Relaxed surfaces of Pd16B3 (C2/c)

Miller indices refer to the conventional cell with roughly a = 16.2 Å, b = 8.1 Å, c = 9.0 Å, beta = 116.7°. A slab's termination, or an adsorbate's site, needn't be the most stable one. Unless it was free, the lattice is the bulk crystal's, which may come from another functional.

A (10-1) slab (18 B and 96 Pd atoms), relaxed in r2SCAN:
114
Lattice="8.1084 0 0 0 14.5682 0 0 0 27.7728" pbc="T T F"
Pd 7.099 3.823 7.31
Pd 5.063 11.107 7.31
Pd 7.116 0.823 7.769
Pd 3.049 0.95 7.796
Pd 5.047 8.107 7.769
Pd 1.006 8.234 7.796
Pd 1.066 5.293 8.311
Pd 5.014 5.36 8.291
Pd 2.988 12.577 8.311
Pd 7.148 12.645 8.291
B 7.172 2.516 8.829
B 4.991 9.8 8.829
Pd 1.099 2.536 8.852
Pd 5.043 2.514 8.852
Pd 2.955 9.821 8.852
Pd 7.119 9.798 8.852
B 0.99 7.012 9.384
Pd 3.074 7.017 9.39
Pd 7.034 6.992 9.355
Pd 0.98 14.302 9.39
B 3.064 14.296 9.384
Pd 5.128 14.276 9.355
Pd 2.966 4.219 9.953
B 4.994 4.276 9.995
Pd 7.115 4.268 10.036
Pd 1.088 11.504 9.953
Pd 5.048 11.553 10.036
B 7.169 11.56 9.995
Pd 7.092 1.402 10.571
Pd 3.044 1.454 10.566
Pd 1.01 8.738 10.566
Pd 5.071 8.686 10.571
Pd 1.013 5.895 11.136
Pd 5.059 5.97 11.134
Pd 3.041 13.179 11.136
Pd 7.104 13.254 11.134
Pd 1.011 3.126 11.621
Pd 3.043 10.41 11.621
Pd 5.052 3.102 11.694
Pd 7.111 10.386 11.694
Pd 1.015 0.264 12.167
Pd 5.062 0.33 12.152
Pd 3.039 7.548 12.167
Pd 7.101 7.614 12.152
Pd 3.044 4.825 12.729
Pd 1.011 12.109 12.729
Pd 7.091 4.765 12.767
Pd 5.072 12.049 12.767
B 0.947 1.943 13.302
Pd 3.062 1.978 13.323
Pd 7.021 1.994 13.317
B 3.107 9.227 13.302
Pd 0.992 9.262 13.323
Pd 5.141 9.278 13.317
Pd 1.055 6.49 13.886
Pd 5.033 6.49 13.886
B 7.097 6.49 13.886
Pd 2.999 13.774 13.886
B 5.066 13.774 13.886
Pd 7.13 13.774 13.886
Pd 0.992 3.717 14.449
Pd 3.062 11.001 14.449
Pd 5.141 3.701 14.456
B 3.107 3.752 14.471
B 0.947 11.036 14.471
Pd 7.021 10.985 14.456
Pd 1.011 0.871 15.044
Pd 5.072 0.931 15.006
Pd 3.044 8.155 15.044
Pd 7.091 8.215 15.006
Pd 3.039 5.432 15.606
Pd 7.101 5.366 15.621
Pd 5.062 12.65 15.621
Pd 1.015 12.716 15.606
Pd 7.111 2.594 16.079
Pd 5.052 9.878 16.079
Pd 3.043 2.57 16.152
Pd 1.011 9.854 16.152
Pd 5.059 7.009 16.639
Pd 1.013 7.084 16.636
Pd 7.104 14.293 16.639
Pd 3.041 14.369 16.636
Pd 1.01 4.241 17.207
Pd 5.071 4.293 17.202
Pd 3.044 11.525 17.207
Pd 7.092 11.577 17.202
Pd 5.048 1.427 17.737
Pd 7.115 8.711 17.737
B 7.169 1.42 17.778
Pd 1.088 1.476 17.819
B 4.994 8.704 17.778
Pd 2.966 8.76 17.819
B 0.99 5.968 18.389
Pd 3.074 5.962 18.383
Pd 7.034 5.988 18.418
Pd 0.98 13.246 18.383
B 3.064 13.252 18.389
Pd 5.128 13.272 18.418
Pd 2.955 3.159 18.921
B 4.991 3.179 18.944
Pd 7.119 3.182 18.921
Pd 1.099 10.443 18.921
Pd 5.043 10.466 18.921
B 7.172 10.463 18.944
Pd 7.148 0.335 19.482
Pd 2.988 0.403 19.461
Pd 5.014 7.619 19.482
Pd 1.066 7.687 19.461
Pd 1.006 4.745 19.977
Pd 5.047 4.872 20.003
Pd 3.049 12.029 19.977
Pd 7.116 12.156 20.003
Pd 5.063 1.873 20.462
Pd 7.099 9.157 20.462

A (111) slab (18 B and 96 Pd atoms), relaxed in r2SCAN with the first 46 atoms held:
114
Lattice="9.0592 0 0 -0.0012 12.1203 0 0 0 28.4959" pbc="T T F"
Pd 6.777 1.057 11.42
Pd 2.239 7.165 11.408
Pd 3.159 4.417 11.731
Pd 7.664 10.56 11.731
Pd 4.065 1.781 11.952
Pd 8.599 7.796 12.024
Pd 0.446 5.16 12.245
Pd 4.999 11.136 12.245
Pd 1.366 2.412 12.568
Pd 5.887 8.519 12.556
Pd 6.822 5.759 12.849
Pd 2.192 11.843 12.87
Pd 7.656 3.106 13.185
Pd 3.153 9.204 13.162
B 4.039 0.359 13.43
Pd 8.594 0.463 13.455
Pd 4.058 6.466 13.469
B 0.442 3.792 13.792
Pd 4.973 3.826 13.769
Pd 0.456 9.83 13.773
Pd 5.904 1.089 14.091
Pd 1.286 7.139 14.073
B 5.964 7.135 14.075
Pd 2.282 4.486 14.407
Pd 6.753 10.514 14.381
Pd 3.132 1.791 14.697
B 3.071 7.865 14.713
Pd 7.749 7.862 14.716
Pd 8.579 5.17 15.015
Pd 4.062 11.174 15.019
B 8.593 11.209 14.996
Pd 0.442 2.417 15.334
Pd 4.978 8.534 15.32
B 4.997 2.521 15.358
Pd 5.882 5.797 15.627
Pd 1.379 11.895 15.604
Pd 6.843 3.157 15.919
Pd 2.214 9.241 15.94
Pd 7.671 0.469 16.221
Pd 3.148 6.481 16.232
Pd 4.036 3.864 16.544
Pd 8.589 9.841 16.543
Pd 4.971 1.1 16.836
Pd 0.437 7.205 16.764
Pd 1.372 4.44 17.057
Pd 5.876 10.584 17.058
Pd 7.583 8.507 7.268
Pd 3.076 2.351 7.386
Pd 8.612 5.693 7.515
Pd 4.033 11.883 7.522
Pd 0.464 3.076 7.794
Pd 4.942 9.078 7.827
Pd 1.364 0.295 8.086
Pd 5.773 6.396 8.086
Pd 6.766 3.776 8.34
Pd 2.219 9.776 8.394
Pd 7.662 1.032 8.611
B 7.621 7.037 8.617
Pd 3.134 7.14 8.636
Pd 4.07 4.388 8.925
Pd 8.594 10.498 8.901
B 4.062 10.505 8.992
B 0.498 1.683 9.258
Pd 4.926 1.724 9.253
Pd 0.473 7.783 9.257
Pd 1.331 5.084 9.542
Pd 5.938 11.182 9.568
B 6.715 2.435 9.865
Pd 6.749 8.491 9.923
Pd 2.286 2.441 9.952
Pd 7.687 5.746 10.22
B 3.162 5.778 10.158
Pd 3.142 11.879 10.232
Pd 8.597 3.111 10.517
Pd 4.063 9.116 10.537
B 8.627 9.228 10.515
Pd 0.42 0.361 10.822
Pd 4.996 6.458 10.796
Pd 5.839 3.803 11.117
Pd 1.401 9.851 11.104
Pd 2.269 1.82 17.372
Pd 6.808 7.848 17.392
Pd 7.629 5.156 17.676
Pd 3.206 11.197 17.669
Pd 8.603 2.509 17.966
Pd 4.035 8.527 17.991
Pd 4.963 5.894 18.238
B 0.404 5.773 18.264
Pd 0.442 11.899 18.27
Pd 5.886 3.115 18.548
Pd 1.346 9.275 18.54
B 5.861 9.223 18.63
Pd 6.721 0.438 18.913
B 2.347 0.455 18.917
Pd 2.26 6.505 18.943
Pd 3.094 3.811 19.205
Pd 7.703 9.917 19.246
B 8.526 1.196 19.531
Pd 4.141 1.141 19.559
Pd 8.611 7.219 19.559
Pd 0.43 4.479 19.839
B 4.971 4.518 19.779
Pd 4.978 10.611 19.849
Pd 5.925 7.852 20.146
B 1.422 7.974 20.12
Pd 1.382 1.841 20.166
Pd 6.828 5.219 20.365
Pd 2.299 11.225 20.435
Pd 7.643 2.575 20.687
Pd 3.242 8.581 20.663
Pd 4.088 5.929 20.936
Pd 8.614 11.91 20.967
Pd 4.993 3.127 21.22
Pd 0.465 9.305 21.233

A (11-2) slab (18 B and 96 Pd atoms), relaxed in r2SCAN with the first 42 atoms held:
114
Lattice="9.0592 0 0 1.8258 15.0219 0 0 0 26.2507" pbc="T T F"
Pd 7.716 14.96 11.023
Pd 6.773 7.411 11.055
Pd 3.166 4.064 11.272
Pd 4.093 11.534 11.345
Pd 8.602 0.638 11.595
Pd 9.545 8.187 11.562
Pd 5.9 4.835 11.763
Pd 6.789 12.295 11.778
Pd 2.227 1.384 12.004
Pd 3.175 8.972 11.988
B 7.68 9.024 12.081
Pd 8.612 5.546 12.311
Pd 9.551 13.069 12.268
Pd 4.991 2.175 12.512
Pd 5.834 9.739 12.538
Pd 2.252 6.312 12.747
Pd 3.183 13.864 12.725
B 7.712 13.852 12.765
B 3.084 2.943 12.988
Pd 7.762 2.941 12.991
Pd 8.641 10.535 13.044
Pd 5.021 7.097 13.244
Pd 5.866 14.625 13.257
Pd 1.299 3.759 13.509
B 5.977 3.757 13.513
Pd 2.246 11.187 13.456
B 3.176 7.87 13.735
Pd 6.809 0.388 13.753
Pd 7.704 7.858 13.775
Pd 4.071 4.525 13.988
Pd 5.053 11.983 13.962
Pd 0.45 1.154 14.189
Pd 1.336 8.654 14.233
B 3.208 12.698 14.419
Pd 6.835 5.317 14.496
Pd 7.712 12.75 14.512
Pd 3.161 1.866 14.738
Pd 4.098 9.427 14.722
Pd 9.518 6.062 14.905
Pd 10.401 13.535 14.938
Pd 5.896 2.636 15.228
Pd 6.795 10.188 15.155
Pd 4.222 8.922 7.295
Pd 10.537 13.086 7.505
Pd 5.83 2.037 7.823
Pd 6.849 9.488 7.858
Pd 3.203 6.169 7.993
Pd 4.17 13.787 7.968
Pd 8.607 2.865 8.173
Pd 9.475 10.28 8.158
B 4.121 2.891 8.311
Pd 5.949 6.947 8.416
Pd 6.807 14.493 8.495
Pd 2.289 3.557 8.646
Pd 3.19 11.075 8.616
Pd 7.66 0.188 8.848
Pd 8.649 7.711 8.834
B 4.103 7.739 8.912
Pd 5.997 11.836 9.016
Pd 5.037 4.444 9.15
B 10.33 11.859 9.068
Pd 1.391 0.963 9.325
Pd 2.22 8.503 9.35
Pd 7.684 5.061 9.52
B 4.211 12.618 9.597
Pd 8.544 12.685 9.582
B 8.614 1.729 9.831
Pd 4.033 1.682 9.911
Pd 5.012 9.321 9.928
Pd 1.406 5.837 10.029
Pd 2.29 13.426 10.135
Pd 7.728 10.085 10.336
Pd 6.77 2.539 10.365
B 8.629 6.557 10.514
Pd 5.031 14.186 10.638
Pd 4.071 6.631 10.663
Pd 0.479 3.308 10.834
Pd 1.362 10.784 10.841
Pd 4.118 14.304 15.435
Pd 3.166 6.759 15.462
Pd 9.539 10.954 15.641
Pd 8.579 3.392 15.663
Pd 4.99 0.071 15.819
Pd 5.855 7.527 15.855
B 0.429 0.142 15.988
Pd 2.291 4.162 16.132
Pd 3.207 11.686 16.221
Pd 8.593 8.29 16.351
Pd 7.659 0.859 16.473
Pd 5.024 5.021 16.587
B 9.505 4.969 16.668
Pd 5.883 12.407 16.669
Pd 2.346 9.056 16.899
B 6.678 9.101 16.893
Pd 1.376 1.643 16.967
Pd 7.673 5.739 17.176
Pd 8.637 13.212 17.158
Pd 4.022 2.26 17.357
Pd 4.899 9.885 17.446
B 9.593 9.859 17.396
Pd 1.403 6.515 17.642
Pd 2.294 13.972 17.628
B 6.793 13.976 17.559
Pd 6.77 3.153 17.85
Pd 7.686 10.656 17.868
Pd 4.069 7.238 17.994
Pd 4.973 14.747 18.019
B 4.936 3.818 18.188
Pd 9.511 3.831 18.325
Pd 1.395 11.423 18.303
Pd 5.841 0.52 18.47
Pd 6.708 7.939 18.525
Pd 3.224 4.668 18.674
Pd 9.403 8.642 18.97

A (131) slab (30 B and 160 Pd atoms), relaxed in r2SCAN:
190
Lattice="9.8741 0 0 1.7467 21.7274 0 0 0 27.6506" pbc="T T F"
Pd 8.387 2.839 7.296
Pd 9.208 9.238 7.503
Pd 10.201 15.565 7.615
Pd 8.956 0.219 7.854
Pd 9.822 6.591 7.969
Pd 10.674 12.906 8.09
Pd 5.674 3.875 8.333
Pd 1.709 19.26 8.262
Pd 0.797 3.898 8.39
Pd 6.557 10.285 8.495
Pd 1.649 10.248 8.551
Pd 7.442 16.628 8.635
B 2.521 21.101 8.556
B 1.639 5.73 8.676
Pd 6.468 1.119 8.778
Pd 1.557 1.225 8.8
B 2.488 12.087 8.82
Pd 2.511 16.633 8.778
Pd 7.355 7.531 8.936
Pd 2.427 7.573 8.925
B 7.335 2.936 8.984
Pd 8.195 13.891 9.004
Pd 3.257 13.947 9.082
B 8.207 9.377 9.246
Pd 9.054 20.19 9.17
Pd 8.166 4.869 9.331
B 9.14 15.759 9.289
Pd 4.195 20.235 9.251
Pd 3.295 4.814 9.385
Pd 4.14 11.192 9.529
Pd 9.035 11.257 9.534
Pd 4.952 17.582 9.529
Pd 4.003 2.109 9.706
Pd 9.918 17.614 9.677
Pd 4.881 8.487 9.786
Pd 9.026 2.143 9.907
Pd 5.689 14.89 10.03
Pd 9.906 8.482 10.072
Pd 10.74 14.82 10.22
Pd 6.551 21.204 10.219
Pd 5.668 5.849 10.346
Pd 11.523 21.175 10.427
Pd 0.76 5.791 10.549
Pd 6.529 12.113 10.543
Pd 1.612 12.148 10.703
Pd 7.377 18.457 10.687
Pd 2.467 18.508 10.79
Pd 1.564 3.12 10.91
Pd 6.481 3.086 10.933
B 7.294 13.957 10.893
Pd 2.448 9.467 11.05
B 8.22 20.306 11.025
Pd 7.341 9.454 11.12
Pd 3.296 15.707 11.233
Pd 8.229 15.81 11.233
B 7.308 4.989 11.251
Pd 2.406 0.364 11.358
Pd 7.34 0.416 11.376
B 4.173 17.532 11.388
Pd 3.27 6.727 11.469
Pd 8.202 6.793 11.54
B 3.277 2.22 11.628
Pd 4.132 13.088 11.629
B 4.206 8.614 11.686
Pd 9.032 13.083 11.686
Pd 4.997 19.435 11.808
Pd 9.905 19.408 11.857
Pd 9.003 4.048 12.013
Pd 4.081 4.081 11.98
Pd 9.873 10.394 12.076
Pd 4.943 10.453 12.133
Pd 5.812 16.697 12.285
Pd 10.726 16.737 12.262
Pd 9.848 1.354 12.404
Pd 4.919 1.309 12.451
Pd 0.752 7.707 12.611
Pd 5.763 7.665 12.592
Pd 1.585 14.046 12.766
Pd 6.545 14.03 12.79
Pd 2.454 20.394 12.927
Pd 7.409 20.371 12.929
Pd 1.575 4.934 13.067
Pd 6.505 5.002 13.121
Pd 2.441 11.302 13.215
Pd 7.346 11.361 13.183
Pd 8.193 17.705 13.329
B 2.401 6.767 13.393
Pd 3.315 17.649 13.375
Pd 2.41 2.285 13.532
Pd 7.309 2.312 13.497
B 3.297 13.149 13.515
Pd 3.292 8.646 13.666
Pd 8.168 8.577 13.662
B 4.147 19.541 13.738
Pd 4.144 14.996 13.838
Pd 9.018 14.955 13.813
B 9.014 10.41 13.913
Pd 9.87 21.305 13.985
Pd 4.993 21.374 13.989
Pd 9.004 5.939 14.118
B 9.865 16.802 14.136
Pd 4.106 5.912 14.154
B 9.014 1.456 14.257
Pd 4.969 12.246 14.321
Pd 9.847 12.302 14.276
Pd 10.721 18.649 14.435
Pd 4.909 3.222 14.529
Pd 5.815 18.591 14.467
Pd 9.84 3.29 14.583
Pd 0.833 9.557 14.724
Pd 5.752 9.58 14.722
Pd 1.703 15.905 14.885
Pd 6.617 15.921 14.861
Pd 0.789 0.517 15.04
Pd 5.651 0.558 15.059
Pd 1.567 6.87 15.247
Pd 6.496 6.915 15.199
Pd 2.435 13.214 15.389
Pd 7.35 13.254 15.365
Pd 8.218 19.498 15.517
Pd 2.411 4.176 15.637
Pd 3.289 19.557 15.575
Pd 7.333 4.143 15.671
Pd 3.256 10.543 15.794
Pd 8.165 10.516 15.843
B 8.137 6.004 16.023
Pd 4.129 16.869 15.965
Pd 9.029 16.863 16.021
B 8.956 21.337 15.965
Pd 3.213 1.431 16.111
Pd 8.145 1.497 16.182
Pd 4.075 7.808 16.274
Pd 9.008 7.86 16.293
B 8.989 12.42 16.263
B 4.106 3.235 16.4
Pd 4.932 14.141 16.418
Pd 9.865 14.244 16.417
Pd 5.82 20.498 16.531
B 4.941 9.645 16.626
Pd 10.713 20.484 16.601
Pd 4.934 5.138 16.718
Pd 9.85 5.104 16.741
B 5.867 15.994 16.758
Pd 10.694 11.443 16.86
Pd 1.676 17.803 16.948
Pd 5.785 11.495 16.964
Pd 0.781 2.433 17.102
Pd 6.633 17.838 17.108
Pd 1.638 8.777 17.224
Pd 5.746 2.374 17.304
Pd 6.61 8.748 17.431
Pd 2.421 15.132 17.431
Pd 7.473 15.061 17.621
Pd 3.255 21.469 17.578
Pd 2.389 6.081 17.744
Pd 7.412 6.115 17.945
Pd 8.28 21.464 17.864
Pd 3.243 12.337 17.974
Pd 8.21 12.369 18.122
Pd 4.126 18.694 18.116
Pd 9.021 18.76 18.121
Pd 3.249 3.355 18.32
Pd 8.12 3.41 18.266
Pd 8.967 9.716 18.4
B 4.022 14.193 18.362
B 4.954 20.574 18.404
Pd 4.107 9.762 18.481
Pd 9.904 16.005 18.568
Pd 4.966 16.06 18.647
Pd 4.06 0.693 18.715
Pd 8.987 0.651 18.726
B 4.079 5.288 18.666
B 10.674 17.864 18.831
Pd 9.858 6.999 18.85
Pd 4.947 7.105 18.873
Pd 10.651 13.318 18.872
B 9.776 2.494 18.975
Pd 5.719 13.323 19.016
B 0.766 8.85 19.095
Pd 1.638 19.703 19.099
Pd 6.605 19.666 19.155
Pd 0.743 4.326 19.261
Pd 5.741 4.349 19.317
Pd 1.578 10.691 19.389
Pd 2.487 17.046 19.56
Pd 1.593 1.633 19.682
Pd 2.459 8.005 19.797
Pd 2.96 14.387 20.035
Pd 3.953 20.713 20.147
Pd 3.028 5.384 20.354

A (110) slab (12 B and 64 Pd atoms), relaxed in r2SCAN:
76
Lattice="9.0086 0 0 -3.6479 8.2923 0 0 0 28.4466" pbc="T T F"
Pd 3.999 0.249 7.325
Pd 1.263 1.061 7.705
Pd 3.944 5.157 7.716
B 3.097 1.845 8.145
Pd 1.237 5.99 8.115
Pd 7.615 1.76 8.169
Pd -1.484 6.794 8.385
Pd 4.955 2.633 8.497
B 3.066 6.751 8.538
Pd 2.16 3.454 8.913
Pd 4.892 7.562 8.902
Pd -0.546 4.13 9.261
Pd 5.829 0.077 9.372
Pd 5.755 4.986 9.753
Pd 3.114 0.805 9.919
B -1.431 5.839 10.141
Pd 0.435 1.588 10.253
Pd 3.079 5.756 10.35
Pd 6.65 2.411 10.686
Pd 0.4 6.571 10.698
B -0.5 3.153 11.14
Pd 3.982 3.249 11.06
Pd -2.366 7.376 11.148
Pd 3.98 8.173 11.546
Pd 1.311 4.015 11.588
Pd 4.955 0.587 11.997
Pd -1.435 4.809 12.022
Pd 4.899 5.56 12.441
Pd 2.156 1.415 12.463
B 4.023 2.208 12.801
Pd 2.12 6.348 12.899
Pd -0.505 2.202 12.958
Pd 5.833 3.034 13.329
Pd -0.539 7.185 13.3
B 3.965 7.164 13.342
Pd 3.076 3.83 13.77
Pd -3.199 7.974 13.798
Pd 6.692 0.483 14.238
Pd 0.381 4.572 14.209
Pd 6.625 5.374 14.649
Pd 3.998 1.225 14.677
Pd 1.241 2.021 15.117
B -0.54 6.184 15.105
Pd 3.965 6.162 15.147
Pd 7.578 2.853 15.489
Pd 1.305 6.999 15.548
B 3.05 2.847 15.645
Pd 4.917 3.64 15.984
Pd -1.473 7.787 16.006
Pd 8.509 0.246 16.425
Pd 2.118 4.468 16.45
Pd 5.762 1.041 16.858
Pd -0.554 5.175 16.9
B 7.574 1.902 17.307
Pd 5.792 5.971 17.298
Pd 3.091 1.806 17.387
Pd 3.025 6.776 17.748
Pd 0.424 2.644 17.761
Pd 0.347 7.592 18.097
Pd 6.639 3.468 18.193
B 4.856 7.509 18.306
Pd 3.96 4.25 18.528
Pd 1.319 0.069 18.694
Pd 1.245 4.978 19.074
Pd 7.619 0.925 19.186
Pd 4.914 1.601 19.534
Pd -1.466 5.786 19.544
Pd 2.119 2.422 19.949
B 0.359 6.597 19.908
Pd 4.91 6.554 20.062
B 3.977 3.21 20.301
Pd -0.541 3.295 20.278
Pd 2.189 7.358 20.331
Pd 5.81 3.994 20.742
Pd -0.518 8.191 20.73
Pd 3.074 4.806 21.122
